Relaxed surfaces of SrRuO3 (Pnma)

Miller indices refer to the conventional cell with roughly a = 5.5 Å, b = 7.9 Å, c = 5.6 Å. A slab's termination, or an adsorbate's site, needn't be the most stable one. Unless it was free, the lattice is the bulk crystal's, which may come from another functional.

A (100) slab with H added as an adsorbate (HO48Ru16Sr16, net moment 31 μB), relaxed in r2SCAN with the first 40 atoms held:
81
Lattice="5.5789 7.8461 0 -5.5789 7.8461 0 0 0 26.1638" pbc="T T F"
O 1.637 3.846 6.627
O -3.942 7.923 6.627
O 1.637 7.923 6.627
O 1.637 11.692 6.627
O -0.247 1.962 7.521
O -0.247 9.808 7.521
Sr -2.806 5.885 7.562
Sr 2.773 5.885 7.562
Ru 0.171 3.878 7.711
O 0.117 5.885 7.678
Ru -5.408 7.891 7.711
Ru 0.171 7.891 7.711
Ru 0.171 11.725 7.711
O 0.117 13.731 7.678
Sr -2.758 9.808 7.782
Sr 2.821 9.808 7.782
O -1.601 4.055 8.773
O -1.601 7.714 8.773
O 3.978 7.714 8.773
O -1.601 11.901 8.773
O 1.12 3.66 9.377
O -4.459 8.109 9.377
O 1.12 8.109 9.377
O 1.12 11.506 9.377
O -3.102 5.885 10.317
Sr -0.074 5.885 10.29
O 2.477 5.885 10.317
Sr -0.074 13.731 10.29
Ru -2.791 7.859 10.407
Ru 2.788 7.859 10.407
O -2.5 9.808 10.416
O 3.079 9.808 10.416
Ru -2.791 11.756 10.407
Ru 2.788 11.756 10.407
Sr -0.028 1.962 10.72
Sr -0.028 9.808 10.72
O -1.203 4.125 11.602
O -1.203 7.644 11.602
O 4.376 7.644 11.602
O -1.203 11.971 11.602
O 1.571 11.554 12.047
O 1.607 3.719 12.087
O 1.59 8.044 12.065
O -3.99 8.065 12.063
Sr -2.804 5.89 12.933
Sr 2.776 5.877 12.939
O 0.299 5.88 13.249
Ru 0.005 11.786 13.239
O 0.313 13.746 13.206
Ru -0.002 3.934 13.256
Ru -0.004 7.825 13.256
Ru -0.002 15.683 13.253
O -0.322 1.96 13.352
Sr -2.852 9.796 13.364
O -0.325 9.804 13.355
Sr 2.721 9.8 13.363
O -1.677 4.187 14.29
O -1.674 7.583 14.294
O 3.912 7.562 14.306
O -1.578 12.122 14.374
O 1.126 3.792 14.943
O -4.396 7.998 14.895
O 1.177 7.953 14.896
O 1.185 11.647 14.871
Sr 0.014 13.747 15.819
Sr -0.024 5.897 15.886
Ru -2.734 11.803 15.913
Ru -2.633 3.973 15.95
Ru -2.641 7.81 15.962
Ru 2.93 7.786 15.962
Sr -0.034 9.809 16.022
O 2.885 9.795 15.967
O -2.678 9.851 16.016
Sr -0.09 1.937 16.098
O -3.057 5.89 16.16
O 2.505 5.854 16.201
O -1.174 7.801 17.05
O -1.189 3.993 17.062
O 4.393 7.744 17.059
O -1.023 11.866 17.132
H -1.312 11.983 18.04
